Relaxed structures from a DFT study of these cases:
- interstitial C in RhAl (Pm-3m)
- a neutral Al vacancy in RhAl (Pm-3m)
- C trapped at a vacancy of Al in RhAl (Pm-3m)
- a neutral Rh vacancy in RhAl (Pm-3m)
- C trapped at a vacancy of Rh in RhAl (Pm-3m)
- C migration by the interstitial mechanism in RhAl (Pm-3m)

They can include metastable forms, forms that only their symmetry keeps from distorting, and reference structures, such as a clean host or a free molecule. Many lattices were held, and may come from another functional. Learned potentials proposed many of the starting structures, and made any amorphous part.

A supercell (54 Al, 1 C and 54 Rh atoms), relaxed in r2SCAN:
109
Lattice="8.9405 0 8.9405 0 8.9405 8.9405 0 -8.9405 8.9405" pbc="T T T"
Rh 3.001 -0.021 3.033
Al 1.49 -1.497 4.492
Al 1.49 1.49 4.55
Rh 2.985 -0.005 5.985
Rh 2.985 2.985 5.985
Al 1.49 -4.462 7.424
Al 1.49 -1.494 7.459
Al 4.472 -1.492 7.458
Al 1.49 1.49 7.466
Al 4.474 1.49 7.459
Al 1.49 4.474 7.459
C 1.489 -7.451 8.941
Rh 2.995 -5.944 8.941
Rh -0.001 -2.983 8.941
Rh 2.98 -2.983 8.941
Rh 5.96 -2.981 8.941
Rh 2.983 -0.003 8.941
Rh 5.964 -0.001 8.941
Rh 8.925 -0.016 8.94
Rh 2.983 2.983 8.941
Rh -0.001 5.963 8.941
Al 4.467 -4.473 10.433
Al 1.49 -1.494 10.423
Al 4.472 -1.492 10.424
Al 7.453 -1.488 10.433
Al 1.49 1.49 10.416
Al 4.474 1.49 10.422
Al 1.49 4.474 10.422
Al 4.472 4.472 10.424
Al 1.49 -4.462 10.458
Al 7.442 1.49 10.458
Al 1.49 7.442 10.458
Al 1.489 -7.451 10.791
Rh 5.96 -5.958 11.922
Rh 2.983 -2.98 11.922
Rh 5.96 -2.98 11.915
Rh 8.937 -2.981 11.922
Rh 2.985 -0.005 11.897
Rh 5.96 -0.003 11.922
Rh 2.985 2.985 11.897
Rh 5.96 2.983 11.922
Rh 2.983 5.96 11.922
Rh 3.001 -5.94 11.973
Rh 8.92 -0.021 11.974
Rh 8.92 3.001 11.974
Al 1.49 1.49 13.332
Al 4.477 -7.451 13.432
Al 1.49 -4.464 13.432
Al 4.481 -4.46 13.427
Al 7.439 -4.46 13.396
Al 1.49 -1.497 13.39
Al 4.481 -1.501 13.396
Al 7.439 -1.501 13.427
Al 4.477 1.49 13.39
Al 7.443 1.49 13.433
Al 1.49 4.477 13.39
Al 4.481 4.481 13.396
Al 7.439 4.481 13.427
Al 4.481 7.439 13.427
Rh 3.001 -0.021 14.849
Rh 3.001 3 14.849
Rh 5.96 -5.958 14.9
Rh 2.983 -2.981 14.9
Rh 5.96 -2.98 14.907
Rh 8.937 -2.98 14.9
Rh 5.96 -0.003 14.9
Rh 8.935 -0.005 14.926
Rh 5.96 2.983 14.9
Rh 8.935 2.985 14.926
Rh 2.983 5.96 14.9
Rh 5.96 5.96 14.907
Rh 8.937 5.96 14.9
Rh 5.96 8.937 14.9
Al 1.49 1.49 16.032
Al 7.442 -7.451 16.365
Al 4.472 -4.469 16.398
Al 7.453 -4.473 16.389
Al 1.49 -1.498 16.365
Al 4.467 -1.488 16.389
Al 7.448 -1.492 16.398
Al 4.478 1.49 16.365
Al 7.446 1.49 16.4
Al 4.467 4.467 16.389
Al 7.448 4.472 16.398
Al 7.453 7.453 16.389
Rh 5.963 -5.96 17.881
Rh 8.925 -5.944 17.881
Rh 2.98 -2.977 17.881
Rh 5.96 -2.98 17.881
Rh 2.996 -0.016 17.881
Rh 5.957 -0.001 17.882
Rh 8.938 -0.003 17.882
Rh 5.957 2.98 17.882
Rh 8.938 2.983 17.882
Al 7.453 -4.473 19.374
Al 4.467 -1.488 19.374
Al 7.448 -1.492 19.364
Al 4.478 1.49 19.398
Al 7.446 1.49 19.363
Al 7.448 4.472 19.364
Rh 8.935 -0.005 20.837
Rh 8.935 2.985 20.837
Rh 5.96 -2.98 20.855
Rh 8.937 -2.98 20.863
Rh 5.96 -0.003 20.863
Al 7.439 -1.501 22.336
Al 7.443 1.49 22.33
Rh 8.92 -0.021 23.789
Rh 8.92 3.001 23.789

A supercell (53 Al, 1 C and 54 Rh atoms), relaxed in r2SCAN:
108
Lattice="8.9405 0 8.9405 0 8.9405 8.9405 0 -8.9405 8.9405" pbc="T T T"
Rh 0.001 -0.001 0.019
Rh 0 -2.965 2.979
Rh 0.096 0.04 3.026
Al 1.55 -1.493 4.471
C 0.244 1.49 4.471
Rh 0.096 0.041 5.914
Rh 0.094 2.94 5.915
Rh 0 -2.965 5.963
Rh 3.015 -0.013 5.975
Rh 0 5.944 5.962
Al 1.507 -1.484 7.443
Al 4.465 -1.48 7.44
Al 4.473 1.49 7.445
Al 1.506 4.463 7.443
Al 1.484 -4.469 7.453
Al 1.548 1.49 7.45
Rh 0 -2.98 8.941
Rh 2.979 -2.98 8.941
Rh 0.001 -0.001 8.922
Rh 5.962 -0.001 8.945
Rh 0.001 2.98 8.922
Rh 5.962 2.981 8.945
Rh 0 5.96 8.941
Rh 2.979 5.96 8.941
Rh 0.001 -5.96 8.959
Rh 2.983 -0.002 8.955
Rh 2.983 2.981 8.955
Al 1.548 -7.451 10.431
Al 1.507 -4.477 10.438
Al 4.465 -4.481 10.443
Al 1.484 -1.492 10.429
Al 4.465 -1.497 10.425
Al 7.458 -1.475 10.446
Al 1.481 1.49 10.428
Al 4.459 1.49 10.432
Al 7.446 1.49 10.44
Al 1.484 4.471 10.429
Al 4.465 4.477 10.424
Al 1.507 7.456 10.438
Rh 3.015 -5.948 11.907
Rh 0 -2.996 11.919
Rh 2.982 -2.966 11.92
Rh 5.962 -2.976 11.921
Rh 2.956 -0.001 11.92
Rh 5.934 -0.008 11.912
Rh 2.957 2.98 11.92
Rh 5.934 2.988 11.912
Rh 2.982 5.946 11.92
Rh 5.962 5.956 11.92
Rh 0.095 -6.001 11.967
Al 4.427 -7.451 13.411
Al 1.549 -4.468 13.411
Al 4.473 -4.476 13.411
Al 7.452 -4.465 13.411
Al 1.481 -1.492 13.411
Al 4.459 -1.489 13.411
Al 7.447 -1.483 13.411
Al 1.474 1.49 13.411
Al 4.421 1.49 13.411
Al 7.21 1.49 13.411
Al 1.482 4.472 13.411
Al 4.46 4.469 13.411
Al 7.446 4.463 13.411
Al 4.473 7.456 13.411
Rh 5.974 -5.962 14.9
Rh 8.934 -5.956 14.906
Rh 3.014 -5.948 14.915
Rh 2.982 -2.966 14.902
Rh 5.962 -2.976 14.902
Rh 2.957 -0.001 14.902
Rh 5.934 -0.008 14.91
Rh 2.957 2.98 14.902
Rh 5.934 2.988 14.91
Rh 2.982 5.946 14.902
Rh 5.962 5.956 14.902
Al 7.452 -7.451 16.397
Al 4.465 -4.481 16.38
Al 7.45 -4.47 16.393
Al 1.484 -1.492 16.393
Al 4.465 -1.497 16.398
Al 7.458 -1.475 16.376
Al 1.481 1.49 16.394
Al 4.459 1.49 16.39
Al 7.446 1.49 16.382
Al 4.466 4.477 16.398
Al 7.458 4.455 16.377
Al 7.45 7.449 16.393
Rh 5.964 -2.98 17.881
Rh 2.983 -0.001 17.867
Rh 5.962 -0.001 17.877
Rh 2.983 2.981 17.867
Rh 5.962 2.981 17.877
Rh 5.963 5.96 17.882
Al 7.458 -4.485 19.386
Al 4.465 -1.48 19.383
Al 7.45 -1.491 19.37
Al 4.473 1.49 19.377
Al 7.452 1.49 19.365
Al 7.45 4.471 19.37
Rh 3.015 -0.013 20.847
Rh 5.974 0.001 20.862
Rh 8.933 -0.005 20.857
Rh 5.974 2.979 20.863
Rh 8.934 2.984 20.857
Al 7.451 -1.495 22.352
Al 7.45 1.49 22.352
Rh 5.974 0.001 23.841
Rh 8.933 -0.005 23.846

A supercell (54 Al, 1 C and 53 Rh atoms), relaxed in r2SCAN:
108
Lattice="8.9405 0 8.9405 0 8.9405 8.9405 0 -8.9405 8.9405" pbc="T T T"
C 0 0 1.139
Rh 0 -2.976 2.984
Rh 2.977 0 2.984
Rh 0 2.977 2.984
Rh 0 0 3.245
Al 1.501 -1.501 4.498
Al 1.501 1.501 4.498
Rh 0 -2.986 5.973
Rh 2.986 0 5.972
Rh 0 2.987 5.973
Rh 0 0 6.059
Al 1.495 -4.464 7.448
Al 4.465 -1.494 7.448
Al 4.465 1.495 7.448
Al 1.495 4.465 7.448
Al 1.49 -1.489 7.468
Al 1.49 1.49 7.468
Rh 0 -5.874 8.89
Rh 2.985 -2.984 8.946
Rh 5.875 0 8.89
Rh 2.985 2.985 8.946
Rh 0 5.875 8.89
Rh 0 -2.94 8.952
Rh 0 0 8.969
Rh 2.941 0 8.952
Rh 0 2.941 8.952
Al 1.404 -7.536 10.326
Al 7.537 -1.404 10.326
Al 7.537 1.404 10.326
Al 1.405 7.537 10.326
Al 1.48 -4.482 10.428
Al 4.471 -4.47 10.427
Al 1.488 -1.488 10.434
Al 4.483 -1.479 10.428
Al 1.488 1.488 10.434
Al 4.483 1.48 10.428
Al 1.479 4.483 10.428
Al 4.471 4.471 10.426
Rh 2.968 -5.972 11.908
Rh 0 -2.972 11.922
Rh 2.981 -2.981 11.915
Rh 5.973 -2.968 11.908
Rh 0 0.001 11.911
Rh 2.973 0.001 11.922
Rh 5.964 0 11.925
Rh 0 2.973 11.923
Rh 2.981 2.981 11.915
Rh 5.973 2.968 11.907
Rh 2.968 5.973 11.907
Al 4.468 -7.454 13.405
Al 1.487 -4.472 13.405
Al 4.471 -4.47 13.396
Al 7.454 -4.468 13.405
Al 1.49 -1.489 13.412
Al 4.473 -1.486 13.404
Al 7.44 -1.501 13.439
Al 1.49 1.49 13.412
Al 4.473 1.487 13.405
Al 7.44 1.501 13.439
Al 1.487 4.473 13.404
Al 4.471 4.471 13.396
Al 7.454 4.469 13.404
Al 4.468 7.454 13.404
Rh 2.983 -5.957 14.903
Rh 5.961 -5.96 14.896
Rh 0 -2.976 14.892
Rh 2.98 -2.979 14.896
Rh 5.958 -2.983 14.903
Rh 0 0 14.87
Rh 2.977 0.001 14.892
Rh 5.955 0 14.913
Rh 0 2.977 14.892
Rh 2.98 2.98 14.896
Rh 5.958 2.983 14.903
Rh 2.983 5.958 14.903
Rh 5.961 5.961 14.896
Al 7.5 -7.5 16.428
Al 4.47 -4.47 16.401
Al 7.446 -4.464 16.389
Al 4.476 -1.494 16.389
Al 7.451 -1.489 16.409
Al 1.441 -1.44 16.428
Al 1.441 1.441 16.428
Al 4.476 1.495 16.389
Al 7.451 1.49 16.409
Al 4.471 4.471 16.401
Al 7.446 4.465 16.389
Al 7.5 7.5 16.427
Rh 3.066 0 17.831
Rh 5.975 -5.975 17.877
Rh 2.966 -2.965 17.877
Rh 5.956 -2.985 17.886
Rh 6 0 17.892
Rh 2.966 2.966 17.877
Rh 5.956 2.985 17.886
Rh 5.975 5.975 17.877
Al 7.461 -4.482 19.369
Al 4.458 -1.479 19.369
Al 7.453 -1.488 19.374
Al 4.458 1.48 19.369
Al 7.453 1.489 19.374
Al 7.462 4.483 19.369
Rh 5.96 -2.981 20.855
Rh 5.968 0 20.863
Rh 5.96 2.981 20.855
Al 7.451 -1.489 22.352
Al 7.451 1.49 22.352
Rh 5.964 0 23.833
